Relaxed point defects in LiGaFe2Ir4 (Pmm2)

Each is one defect in a periodic cell, named by the atoms that it adds and removes. Nearby atoms may have rearranged, and its site needn't be the most stable one. Unless it was free, the lattice is the bulk crystal's, which may come from another functional.

One Fe vacancy (Fe15Ga8Ir32Li8, net moment 3.5 μB), relaxed in r2SCAN:
63
Lattice="-5.4805 -8.3049 0 -5.4805 8.3049 0 5.4805 0 -9.462" pbc="T T T"
Fe -2.757 -4.152 -9.39
Fe -0.067 -4.152 -9.381
Fe -2.673 4.152 -9.381
Fe 0.016 4.152 -9.39
Ir 0.029 -6.249 -7.884
Ir -2.734 -2.075 -7.889
Ir 0.029 -2.056 -7.884
Ir 2.711 -2.056 -7.884
Ir -2.769 2.056 -7.884
Ir -0.006 2.075 -7.889
Ir 2.746 2.075 -7.889
Ir -0.006 6.23 -7.889
Fe -1.277 -4.152 -7.173
Fe -1.463 4.152 -7.173
Fe 1.37 4.152 -7.172
Ga -6.851 0 -7.077
Ga -4.11 -0.042 -7.065
Ga -1.37 0 -7.077
Ga 1.37 0.042 -7.065
Ir 1.37 -2.15 -5.573
Ir -4.11 2.15 -5.573
Ir -1.356 -6.156 -5.522
Ir -4.11 -2.151 -5.51
Ir -1.356 -2.149 -5.522
Ir -1.384 2.149 -5.522
Ir 1.37 2.151 -5.51
Ir -1.384 6.156 -5.522
Li -5.464 0.017 -4.757
Li -2.757 0.017 -4.757
Li 0.017 -0.017 -4.757
Li 2.724 -0.017 -4.757
Fe -5.5 -4.152 -4.654
Fe -2.72 -4.152 -4.654
Fe -5.438 4.152 -4.676
Fe -2.783 4.152 -4.676
Ir -2.74 -6.262 -3.168
Ir -0.001 -2.058 -3.167
Ir -5.48 -2.043 -3.168
Ir -2.74 -2.043 -3.168
Ir 0 2.043 -3.168
Ir -5.482 2.058 -3.167
Ir -2.739 2.058 -3.167
Ir -2.739 6.247 -3.167
Fe -4.11 -4.152 -2.419
Fe -1.375 -4.152 -2.438
Fe -4.11 4.152 -2.426
Fe -1.366 4.152 -2.438
Ga -9.591 0.001 -2.313
Ga -6.851 0 -2.327
Ga -4.11 -0.001 -2.313
Ga -1.37 0 -2.327
Ir -4.11 -6.142 -0.768
Ir -4.11 -2.162 -0.768
Ir -6.858 -2.145 -0.791
Ir -1.363 -2.145 -0.791
Ir -6.844 2.145 -0.791
Ir -4.11 2.132 -0.787
Ir -1.377 2.145 -0.791
Ir -4.11 6.172 -0.787
Li -8.217 0.008 -0.002
Li -5.484 -0.008 -0.002
Li -2.737 -0.008 -0.002
Li -0.003 0.008 -0.002
